Relaxed point defects in Sr4Li4AsSb3 (Pmc21)

Each is one defect in a periodic cell, named by the atoms that it adds and removes. Nearby atoms may have rearranged, and its site needn't be the most stable one. Unless it was free, the lattice is the bulk crystal's, which may come from another functional.

One Sb vacancy (As8Li32Sb23Sr32, charge +3), relaxed in r2SCAN:
95
Lattice="9.4784 8.4387 -7.957 9.4784 -8.4387 -7.957 -9.4784 8.4387 -7.957" pbc="T T T"
Sr 7.169 8.054 -19.927
Sr 9.47 4.664 -19.772
Li 4.738 9.882 -18.682
Sb 7.129 2.882 -18.108
Sb 11.821 2.897 -18.135
Sb 4.738 7.087 -17.695
As 9.462 7.159 -17.711
Li 11.738 5.723 -17.161
Li 2.209 5.757 -17.184
Li 7.268 5.757 -17.184
Li 2.278 14.148 -17.164
Sr 2.101 0.261 -16.056
Sr 7.374 0.261 -16.056
Sr 4.738 4.066 -16.062
Sr 11.784 0.354 -15.956
Sr 16.647 0.352 -15.956
Sr 2.289 8.778 -15.95
Sr 7.186 8.778 -15.951
Sr 14.216 3.853 -15.922
Sr 4.739 12.193 -15.924
Sr -0.007 3.712 -15.797
Sr 9.485 3.713 -15.797
Sr -0.003 12.154 -15.795
Li 0.018 6.923 -14.73
Li 9.458 6.923 -14.73
Li -0.04 15.358 -14.708
Li 4.738 6.994 -14.629
Sb 11.827 5.536 -14.153
Sb 2.353 14.013 -14.159
Sb 2.365 5.453 -14.12
Sb 7.111 5.454 -14.12
As 0.037 1.205 -13.749
As 9.438 1.205 -13.749
Sb 14.217 1.312 -13.707
As 0.012 9.681 -13.748
Sb 4.739 9.727 -13.711
Li -2.25 2.682 -13.18
Li 11.727 2.682 -13.18
Li -2.258 11.112 -13.218
Li 2.265 11.104 -13.18
Li 1.962 2.796 -13.084
Li 7.514 2.796 -13.084
Sr 14.216 -3.909 -11.974
Sr 11.785 -0.384 -11.97
Sr -2.3 8.11 -11.999
Sr 2.295 8.088 -11.965
Sr 7.18 8.088 -11.965
Sr 4.738 -3.876 -11.945
Sr 2.141 -0.426 -11.869
Sr 7.335 -0.426 -11.869
Sr -4.741 4.575 -11.929
Sr 4.738 4.681 -11.867
Sr 9.485 -3.774 -11.814
Sr -0.062 4.777 -11.779
Sr 9.539 4.776 -11.781
Li 0.011 9.917 -10.792
Li -0.04 1.491 -10.75
Li 9.515 1.491 -10.75
Li -4.74 9.899 -10.68
Li 4.738 9.898 -10.702
Li 4.738 1.408 -10.274
Sb 2.376 2.846 -10.258
Sb 7.099 2.846 -10.258
Sb 11.825 -5.558 -10.151
Sb 7.134 -5.542 -10.177
Sb -2.347 2.904 -10.17
Sb 11.822 2.904 -10.17
Sb 4.738 -1.31 -9.813
As 9.493 -1.279 -9.754
As 0.017 7.172 -9.773
As 9.459 7.171 -9.773
Sb 4.738 7.129 -9.709
Sb -4.74 7.188 -9.681
Li 7.218 -2.715 -9.204
Li -2.28 5.71 -9.206
Li 2.26 5.762 -9.204
Li 7.216 5.762 -9.204
Sr 2.251 0.32 -7.965
Sr 7.224 0.32 -7.965
Sr 4.738 3.901 -7.931
Sr 0.001 3.715 -7.838
Li -4.741 6.696 -6.943
Li 0.037 6.919 -6.752
Li 4.738 -1.456 -6.719
Li 4.737 6.982 -6.698
Sb 7.128 -2.902 -6.196
Sb 2.339 5.506 -6.195
Sb 7.136 5.507 -6.196
Sb -2.356 5.574 -6.202
As -0.014 1.241 -5.791
Sb 4.738 1.317 -5.794
Li 2.256 2.673 -5.26
Li -2.266 2.665 -5.223
Sr 2.297 -0.329 -4.042
Li -0.014 1.479 -2.836

One As vacancy (As7Li32Sb24Sr32, charge +3), relaxed in r2SCAN:
95
Lattice="9.4784 8.4387 -7.957 9.4784 -8.4387 -7.957 -9.4784 8.4387 -7.957" pbc="T T T"
Sr 4.754 4.55 -19.9
Sr 9.479 4.759 -19.784
Sr 7.037 8.028 -19.801
Li 4.701 9.918 -18.643
Sb 7.145 2.924 -18.122
Sb 11.812 2.924 -18.122
As 9.479 7.229 -17.765
Sb 4.732 7.109 -17.67
Li 2.346 5.771 -17.238
Li 2.243 14.157 -17.174
Li 7.242 5.746 -17.14
Li 11.715 5.746 -17.14
Sr 2.465 0.288 -16.066
Sr 16.491 0.288 -16.066
Sr 7.205 0.368 -15.956
Sr 11.751 0.368 -15.956
Sr 4.751 3.881 -15.907
Sr 14.207 3.88 -15.907
Sr 2.286 8.76 -15.944
Sr 7.147 8.785 -15.899
Sr 4.737 12.318 -15.918
Sr 9.479 3.709 -15.774
Sr 0.001 12.022 -15.773
Li 0 15.072 -15.154
Li 9.478 6.984 -14.717
Li 0 7.05 -14.563
Li 4.733 6.976 -14.643
Sb 2.316 14.044 -14.168
Sb 2.332 5.517 -14.11
Sb 7.152 5.556 -14.142
Sb 11.805 5.555 -14.142
As 9.478 1.241 -13.717
Sb 4.703 1.305 -13.715
Sb 14.254 1.305 -13.715
As 0 9.661 -13.72
Sb 4.72 9.774 -13.719
Li 7.239 2.689 -13.176
Li 11.719 2.689 -13.176
Li -2.234 11.119 -13.162
Li 2.235 11.119 -13.162
Li -2.564 2.902 -13.079
Li 2.564 2.901 -13.08
Sr 7.199 -0.37 -11.965
Sr 11.757 -0.371 -11.965
Sr 7.195 8.131 -11.988
Sr 4.723 -3.889 -11.941
Sr 9.479 -3.759 -11.87
Sr 4.832 4.63 -11.905
Sr -2.286 8.111 -11.941
Sr 2.285 8.111 -11.941
Sr 2.441 -0.412 -11.844
Sr 9.479 4.736 -11.793
Sr 0 4.806 -11.735
Li 9.478 1.477 -10.793
Li 0 9.946 -10.755
Li 4.777 1.479 -10.685
Li -4.719 9.916 -10.717
Li 4.719 9.915 -10.717
Li 0 1.371 -10.279
Sb 7.133 -5.532 -10.155
Sb 11.823 -5.531 -10.155
Sb -2.311 2.859 -10.235
Sb 2.31 2.859 -10.236
Sb 7.148 2.898 -10.16
Sb 11.808 2.898 -10.16
Sb -4.715 7.112 -9.752
Sb 4.716 7.112 -9.752
Sb 4.747 -1.33 -9.714
As 9.478 -1.341 -9.743
As 0 7.207 -9.727
As 9.479 7.265 -9.723
Li 7.132 -2.668 -9.281
Li 7.236 5.719 -9.217
Li -2.241 5.772 -9.192
Li 2.242 5.772 -9.192
Sr 9.479 -4.305 -8.069
Sr 7.193 0.323 -7.986
Sr 4.743 3.879 -7.958
Sr 2.33 0.346 -7.941
Sr 0 3.757 -7.806
Li 0 6.971 -6.776
Li 4.745 -1.463 -6.686
Li -4.707 6.963 -6.708
Li 4.707 6.964 -6.707
Sb 7.146 -2.921 -6.153
Sb -2.351 5.529 -6.197
Sb 2.351 5.529 -6.198
Sb 7.162 5.606 -6.21
As 0 1.272 -5.793
Sb 4.76 1.335 -5.762
Li -2.263 2.695 -5.245
Li 2.264 2.695 -5.246
Sr 2.283 -0.308 -4.032
Sr 4.647 -3.808 -3.945
Li 0 1.496 -2.742

One Li vacancy (As8Li31Sb24Sr32, charge -1), relaxed in r2SCAN:
95
Lattice="9.4784 8.4387 -7.957 9.4784 -8.4387 -7.957 -9.4784 8.4387 -7.957" pbc="T T T"
Sr 4.739 4.569 -19.88
Sr 7.186 8.109 -19.915
Sr 9.479 4.675 -19.78
Li 4.719 9.883 -18.619
Sb 7.127 2.916 -18.096
Sb 11.828 2.917 -18.096
Sb 4.734 7.12 -17.687
As 9.478 7.192 -17.725
Li 2.278 5.73 -17.238
Li 7.224 5.759 -17.166
Li 11.73 5.761 -17.166
Li 2.25 14.199 -17.156
Sr 2.279 0.376 -15.944
Sr 7.188 0.353 -15.948
Sr 11.767 0.352 -15.949
Sr 16.677 0.377 -15.943
Sr 4.737 3.889 -15.893
Sr 14.219 3.889 -15.893
Sr 7.184 8.786 -15.945
Sr 4.718 12.292 -15.909
Sr 9.478 3.737 -15.778
Sr -0.001 3.913 -15.768
Sr 2.079 8.619 -15.843
Sr -0.001 12.181 -15.76
Li 4.737 6.985 -14.662
Li 9.478 6.97 -14.721
Li 0 15.422 -14.718
Sb 2.388 5.527 -14.121
Sb 7.152 5.541 -14.123
Sb 11.806 5.542 -14.123
Sb 2.348 14.006 -14.135
As 0 1.288 -13.754
As 9.479 1.251 -13.759
Sb 4.748 1.317 -13.716
Sb 14.208 1.317 -13.715
Sb 4.719 9.751 -13.721
As 0 9.887 -13.626
Li -2.261 2.706 -13.201
Li 2.263 2.706 -13.201
Li 7.236 2.675 -13.174
Li 11.723 2.676 -13.173
Li -2.274 11.159 -13.176
Li 2.276 11.16 -13.176
Sr 7.188 -0.356 -11.97
Sr 11.767 -0.356 -11.969
Sr 2.29 -0.331 -11.958
Sr -2.26 8.095 -11.974
Sr 2.257 8.095 -11.974
Sr 7.186 8.099 -11.958
Sr 4.74 -3.87 -11.923
Sr -4.753 4.551 -11.921
Sr 4.754 4.551 -11.921
Sr 9.478 -3.769 -11.845
Sr 0.001 4.741 -11.846
Sr 9.479 4.699 -11.776
Li -0.001 1.497 -10.764
Li 9.477 1.454 -10.759
Li 4.756 1.444 -10.662
Li -4.733 9.895 -10.698
Li -0.001 9.942 -10.73
Li 4.729 9.895 -10.698
Sb 7.134 -5.536 -10.166
Sb 11.82 -5.535 -10.167
Sb -2.344 2.904 -10.16
Sb 2.343 2.905 -10.16
Sb 7.153 2.865 -10.123
Sb 11.802 2.867 -10.123
As 9.478 -1.305 -9.916
As -0.001 7.188 -9.762
As 9.478 7.193 -9.759
Sb 4.745 -1.319 -9.73
Sb -4.742 7.12 -9.743
Sb 4.742 7.121 -9.743
Li 7.198 -2.71 -9.279
Li -2.262 5.753 -9.215
Li 2.26 5.754 -9.216
Li 7.226 5.759 -9.199
Sr 2.293 0.347 -7.989
Sr 4.76 3.854 -7.953
Sr 7.399 0.182 -7.886
Sr -0.002 3.727 -7.846
Li 0 6.958 -6.775
Li 4.742 -1.453 -6.705
Li -4.738 6.987 -6.727
Li 4.74 6.988 -6.727
Sb 7.09 -2.912 -6.163
Sb -2.348 5.527 -6.2
Sb 2.348 5.528 -6.201
Sb 7.13 5.566 -6.178
As 0 1.261 -5.785
Sb 4.757 1.313 -5.764
Li -2.27 2.676 -5.238
Li 2.272 2.677 -5.237
Sr 2.291 -0.34 -3.999
Li -0.002 1.481 -2.77
